Relaxed structures: Pmn21 Cu2CdSiS4(010) on I-42d CuPN2(110)

1 cell of Cu2CdSiS4(010) on 2 of CuPN2(110), with [001] along [1-10]; the film is strained by +1.2% and +1.1% in the plane and −1.0% along its normal. The learned potential PET-MAD placed the film on the substrate, for up to three pairs of terminations. DFT then relaxed up to 6 Å on each side of the interface, with the rest of the substrate held and the rest of the film rigid, and the same atoms of each slab alone.

The interface (8 Cd, 40 Cu, 48 N, 24 P, 32 S and 8 Si atoms), relaxed in r2SCAN+rVV10:
160
Lattice="3.9928 4.8645 0 -5.9265 4.8645 0 0 0 57.6" pbc="T T F"
N -3.778 3.248 7.233
N 1.181 3.248 7.233
Cu -0.231 2.076 7.526
Cu -1.198 6.941 7.526
N -1.915 5.206 8
N 3.045 5.206 8
P -3.369 4.457 8.09
P 1.591 4.457 8.09
Cu -2.926 2.503 9.036
Cu 2.034 2.503 9.036
N -4.38 5.368 9.031
N 0.58 5.368 9.031
P -0.975 4.859 9.304
P 3.985 4.859 9.304
N -1.06 3.24 9.571
N -2.027 8.104 9.571
N -0.592 0.812 10.626
N -1.558 5.677 10.626
Cu -3.45 4.848 10.849
Cu 1.509 4.848 10.849
P -0.482 2.437 10.866
P -1.449 7.302 10.866
N 1.1 2.829 11.099
N 0.134 7.694 11.099
N -1.385 2.841 12.186
N -2.352 7.706 12.186
Cu 0 0 12.42
P -2.963 2.432 12.42
P 1.996 2.432 12.42
Cu -0.967 4.864 12.42
N -4.018 5.679 12.686
N 0.941 5.678 12.686
N -3.535 3.246 13.727
N 1.425 3.246 13.727
Cu -0.483 2.432 13.993
P -3.447 4.865 13.993
P 1.513 4.864 13.993
Cu -1.45 7.297 13.993
N -1.877 5.267 14.259
N 3.083 5.267 14.259
N -4.356 5.267 15.3
N 0.603 5.267 15.3
P 0 0 15.566
Cu -2.963 2.432 15.566
Cu 1.996 2.432 15.566
P -0.967 4.864 15.566
N -1.055 3.246 15.833
N -2.022 8.111 15.833
N -0.572 0.814 16.873
N -1.539 5.679 16.873
P -0.483 2.432 17.14
Cu -3.447 4.865 17.14
Cu 1.513 4.864 17.14
P -1.45 7.297 17.14
N 1.087 2.834 17.406
N 0.12 7.699 17.406
N -1.393 2.834 18.447
N -2.36 7.699 18.447
Cu 0 0 18.713
P -2.963 2.432 18.713
P 1.996 2.432 18.713
Cu -0.967 4.864 18.713
N -4.018 5.679 18.979
N 0.941 5.678 18.979
N -3.535 3.246 20.02
N 1.425 3.246 20.02
Cu -0.483 2.439 20.292
P -3.436 4.869 20.287
P 1.52 4.87 20.29
Cu -1.453 7.306 20.295
N -1.861 5.268 20.528
N 3.098 5.267 20.533
N -4.336 5.277 21.599
N 0.611 5.29 21.598
Cu 1.977 2.446 21.884
Cu -2.992 2.46 21.909
P -5.915 4.861 21.859
P -0.967 4.876 21.869
N -1.058 3.243 22.105
N -2.005 8.103 22.115
N -0.584 0.787 23.148
N -1.585 5.68 23.143
P -0.493 2.399 23.431
Cu 1.566 4.77 23.433
Cu -3.317 4.724 23.497
P -1.505 7.277 23.477
N 1.08 2.802 23.681
N 0.082 7.716 23.76
N -1.432 2.758 24.72
N -2.398 7.704 24.766
P 1.059 6.956 24.887
N 0.852 5.449 25.116
N -3.952 5.518 25.145
P -3.956 7.151 25.053
Cu -1.723 9.529 25.273
Cu -0.56 4.269 25.669
Cu -2.89 5.072 26.726
S -3.333 2.92 26.997
Cu 1.033 2.724 27.07
S -0.562 0.859 27.176
S -0.046 4.544 27.913
Si 1.507 6.028 28.021
Cd -1.513 8.529 28.226
S -3.153 6.63 28.335
S 1.747 6.544 30.102
Cd -0.602 3.617 30.212
Si -3.51 6.125 30.389
S -4.869 4.465 30.556
Cu 2.892 4.89 31.249
Cu -0.084 7.293 31.279
S 1.598 2.981 31.373
S -1.675 5.653 31.385
S -0.716 0.79 33.41
S -3.365 2.968 33.418
Cu 0.902 2.42 33.504
Cu -2.077 4.872 33.512
S 0.082 4.455 34.217
Si 1.438 6.111 34.414
S -3.167 6.544 34.647
Cd -1.556 8.523 34.596
Cd -0.585 3.661 36.536
S 1.793 6.549 36.483
Si -3.522 6.111 36.715
S -4.879 4.457 36.914
Cu 2.881 4.873 37.615
Cu -0.066 7.288 37.625
S 1.598 2.967 37.712
S -1.682 5.657 37.72
S -0.716 0.79 39.76
S -3.365 2.968 39.768
Cu 0.902 2.42 39.854
Cu -2.077 4.872 39.862
S 0.082 4.455 40.567
Si 1.438 6.111 40.764
Cd -1.556 8.523 40.946
S -3.167 6.544 40.996
S 1.793 6.549 42.833
Cd -0.585 3.661 42.886
Si -3.522 6.111 43.065
S -4.879 4.457 43.264
Cu 2.881 4.873 43.965
Cu -0.066 7.288 43.974
S 1.598 2.967 44.062
S -1.682 5.657 44.07
S -0.702 0.792 46.1
S -3.374 2.981 46.105
Cu 0.915 2.424 46.206
Cu -2.076 4.875 46.215
S 0.082 4.458 46.879
Si 1.433 6.112 47.074
S -3.18 6.53 47.338
Cd -1.56 8.515 47.323
S 1.816 6.581 49.136
Cd -0.535 3.714 49.251
Si -3.508 6.132 49.445
S -4.879 4.468 49.726
Cu 2.814 4.664 49.742
Cu -0.26 7.19 49.741
S 1.586 2.955 50.439
S -1.691 5.645 50.442

The strained slab of Pmn21 Cu2CdSiS4(010) alone (8 Cd, 16 Cu, 32 S and 8 Si atoms), relaxed in r2SCAN+rVV10:
64
Lattice="3.9928 4.8645 0 -5.9265 4.8645 0 0 0 38.4" pbc="T T F"
S -0.707 0.778 7.493
S -3.359 2.955 7.492
Cu 0.729 2.336 8.17
S 0.1 4.465 8.225
Cu -2.112 4.668 8.168
Si 1.476 6.142 8.5
Cd -1.49 8.571 8.679
S -3.125 6.578 8.779
Cd -0.577 3.642 10.611
S 1.793 6.528 10.601
Si -3.507 6.112 10.85
S -4.862 4.459 11.036
Cu 2.901 4.866 11.723
Cu -0.05 7.29 11.732
S 1.603 2.974 11.824
S -1.654 5.648 11.827
S -0.698 0.79 13.87
S -3.348 2.969 13.878
Cu 0.919 2.421 13.963
Cu -2.059 4.873 13.972
S 0.1 4.456 14.677
Si 1.455 6.112 14.874
S -3.15 6.545 15.106
Cd -1.539 8.524 15.056
S 1.81 6.55 16.943
Cd -0.568 3.662 16.996
Si -3.504 6.112 17.175
S -4.862 4.458 17.374
Cu 2.898 4.874 18.075
Cu -0.049 7.289 18.084
S 1.615 2.968 18.172
S -1.665 5.658 18.18
S -0.698 0.79 20.22
S -3.348 2.969 20.228
Cu 0.919 2.421 20.313
Cu -2.059 4.873 20.322
S 0.1 4.456 21.027
Si 1.455 6.112 21.224
Cd -1.539 8.524 21.406
S -3.15 6.545 21.456
Cd -0.568 3.662 23.346
S 1.81 6.55 23.293
Si -3.504 6.112 23.525
S -4.862 4.458 23.724
Cu 2.898 4.874 24.424
Cu -0.049 7.289 24.434
S 1.615 2.968 24.522
S -1.665 5.658 24.53
S -0.685 0.793 26.56
S -3.356 2.982 26.565
Cu 0.933 2.425 26.666
Cu -2.058 4.876 26.675
S 0.099 4.459 27.339
Si 1.45 6.112 27.534
S -3.162 6.53 27.798
Cd -1.542 8.516 27.783
S 1.834 6.581 29.596
Cd -0.517 3.714 29.711
Si -3.49 6.133 29.905
S -4.862 4.469 30.185
Cu 2.832 4.665 30.202
Cu -0.242 7.191 30.2
S 1.603 2.956 30.899
S -1.674 5.646 30.902
